PtRh5 (P-62m)

This crystal was modelled from PtAg5 (P-62m; itself a constructed crystal) by replacing Ag by Rh.

How was it computed?
The geometry is from r2SCAN (our DFT code, 500 eV cutoff) under symmetry constraints. Values from PBEsol (our DFT code) follow a separate relaxation.

Computing times, on virtual CPUs of a shared AMD EPYC server
Method | k-points | One run
r2SCAN (our DFT code) | 8×8×8 | 64 s on 1 CPU
PBEsol (our DFT code) | 8×8×8 | 36 s on 1 CPU
v2-sregTM (VASP) | 8×8×8 | not given
MS2 (GPAW) | 8×8×8 | not given
HSE06 (our DFT code) | 7×7×7 | 88 s on 4 CPUs
One run is the wall time to compute the 6-atom cell from scratch, at fixed geometry with those k-points, plus any analysis of its bands, orbitals and charges, which differs between methods.

The plasma energy is the unscreened one, from the bands' slopes on the Fermi surface, which was sampled on a fine grid of its own, and not on the k-mesh. It is not the plasmon's energy, which is shifted by transitions between bands. Among metals that have been measured, Drude fits to optical data mostly come within 10% of such values for simple and noble metals. They are up to about 40% lower for transition metals and their compounds, and lower still for strongly correlated ones. The mean over directions is a root mean square. Spin-orbit coupling can matter with Pt: in tests on metals with 5d elements, it lowered the plasma energy by 5% typically and 17% at most. The resistivity is only the part that phonons cause in a perfect, ordered crystal, by the Boltzmann equation with harmonic phonons and no thermal expansion. In tests, half of 74 compounds measured 1.1 to 2 times r2SCAN's value, or 1.2 to 2.1 times PBEsol's, in part from their defects. A quarter measured more, carbides often several times as much, and a few about a third less than was computed. Spin-orbit coupling is left out, and can matter with Pt: in tests with Ta, W, Re, Ir and Pt, leaving it out put the resistivity 4 to 36% low. The mean over directions is the inverse of the mean conductivity, and is near a polycrystal's value.

Where are the atoms?
The crystal is hexagonal (P-62m). Its primitive cell in extended XYZ format, in Å:
6
Lattice="4.6967 0 0 -2.3484 4.0675 0 0 0 4.4078" pbc="T T T"
Rh 2.348 1.356 0
Rh 0 2.712 0
Rh -1.558 2.699 2.204
Rh 3.116 0 2.204
Rh 0.79 1.369 2.204
Pt 0 0 0

What does the calculation predict?
Property | r2SCAN | PBEsol
Formation energy (eV/atom) | 0.049 | 0.044
Volume per atom (Å³) | 14.03 | 13.81
Resistivity from phonons at 300 K (mean over directions), in μΩ cm | 14.01 | 11.41
Drude plasma energy (mean over directions), in eV | 7.62 | 7.68

It has no band gap in r2SCAN, and the states at the Fermi level are mainly Rh d. It has none in HSE06 either.

What is known of its stability?
At 0 K, r2SCAN finds no imaginary vibration in a supercell of 72 atoms. In r2SCAN it is unstable against its elements.